Relaxed structures from a DFT study of these cases:
- solid Ga(CH6N2)(Me)3 (CH6N2 has SMILES CNN); molecular crystal, 4 formula units per primitive cell
- gaseous Ga(CH6N2)(Me)3 (CH6N2 has SMILES CNN); 4 formula units per primitive cell

They can include metastable forms, forms that only their symmetry keeps from distorting, and reference structures, such as a clean host or a free molecule. Many lattices were held, and may come from another functional.

The crystal (GaC4H15N2), relaxed in rev-vdW-DF2 with the lattice free:
{"group": "P2_1/c", "cell": {"a": 7.835, "b": 7.08, "c": 14.438, "beta": 97.54}, "sites": [["C", "4e", 0.0762, 0.1675, 0.1755], ["C", "4e", 0.2084, 0.5888, 0.0917], ["C", "4e", 0.2831, 0.1688, 0.9853], ["C", "4e", 0.3823, 0.6388, 0.8533], ["Ga", "4e", 0.2295, 0.1927, 0.599], ["H", "4e", 0.0537, 0.6588, 0.3642], ["H", "4e", 0.0627, 0.2333, 0.2435], ["H", "4e", 0.0956, 0.6318, 0.0424], ["H", "4e", 0.1208, 0.0209, 0.188], ["H", "4e", 0.1856, 0.2033, 0.9254], ["H", "4e", 0.1917, 0.6496, 0.1604], ["H", "4e", 0.2627, 0.6442, 0.8039], ["H", "4e", 0.2796, 0.0146, 0.9961], ["H", "4e", 0.3222, 0.6534, 0.0667], ["H", "4e", 0.3401, 0.1527, 0.7956], ["H", "4e", 0.3649, 0.7246, 0.9148], ["H", "4e", 0.4082, 0.0082, 0.3753], ["H", "4e", 0.4111, 0.2062, 0.967], ["H", "4e", 0.4511, 0.6834, 0.6731], ["H", "4e", 0.4929, 0.1403, 0.201], ["N", "4e", 0.4593, 0.123, 0.777], ["N", "4e", 0.4706, 0.2155, 0.6882]]}

A free molecule (4 C, 1 Ga, 15 H and 2 N atoms), relaxed in rev-vdW-DF2:
22
pbc="F F F"
H 2.478 1.814 -0.364
H 1.715 0.742 -1.384
H -0.167 1.244 2.18
H -0.469 2.311 0.768
H 1.036 2.499 1.724
H -2.564 0.869 -0.091
H -2.695 -0.178 -1.518
H -1.62 1.233 -1.563
H 0.819 -0.956 -2.556
H 1.679 -1.834 -1.254
H 0.224 -2.517 -1.987
H -1.233 -1.14 2.208
H -1.312 -2.639 1.268
H 0.255 -2.059 1.85
H 1.594 0.221 0.994
N 1.566 1.444 -0.654
C 0.299 1.775 1.338
C -1.991 0.421 -0.918
C 0.683 -1.573 -1.652
C -0.713 -1.729 1.437
N 0.922 0.781 0.451
Ga -0.504 -0.731 -0.278

A free molecule (4 C, 1 Ga, 15 H and 2 N atoms), relaxed in rev-vdW-DF2:
22
pbc="F F F"
H 0.884 -0.667 1.944
H -0.179 -1.845 2.433
H -2.505 -0.228 0.332
H -1.598 0.479 1.699
H -2.315 -1.161 1.858
H -1.69 0.406 -2.142
H -0.678 1.809 -2.515
H -1.684 1.824 -1.055
H 0.604 1.894 1.468
H 2.164 1.046 1.243
H 1.75 2.439 0.24
H 1.054 -1.598 -2.282
H 2.334 -0.373 -2.353
H 2.263 -1.491 -0.972
H -0.778 -1.816 0.027
N 0.345 -1.479 1.629
C -1.825 -0.454 1.165
C -1.051 1.183 -1.688
C 1.33 1.538 0.717
C 1.649 -0.9 -1.669
N -0.572 -1.01 0.625
Ga 0.499 0.403 -0.704
